Relaxed crystal structures

CuCd2GaSe4 (I-42m), relaxed in HSE06+D3:
{"group": "I-42m", "cell": {"a": 5.784, "c": 11.634}, "sites": [["Cu", "2a", 0, 0, 0], ["Cd", "4d", 0, 0.5, 0.25], ["Ga", "2b", 0, 0, 0.5], ["Se", "8i", 0.248, 0.248, 0.3888]]}

AgGaSe2 (P-4m2), relaxed in HSE06+D3:
{"group": "P-4m2", "cell": {"a": 3.898, "c": 6.293}, "sites": [["Ag", "1a", 0, 0, 0], ["Ga", "1c", 0.5, 0.5, 0.5], ["Se", "2g", 0, 0.5, 0.2751]]}

Ag2HgGeSe4 (I-4), relaxed in HSE06+D3:
{"group": "I-4", "cell": {"a": 5.987, "c": 11.389}, "sites": [["Ag", "2a", 0, 0, 0], ["Ge", "2b", 0, 0, 0.5], ["Ag", "2c", 0, 0.5, 0.25], ["Hg", "2d", 0, 0.5, 0.75], ["Se", "8g", 0.2675, 0.2725, 0.1165]]}
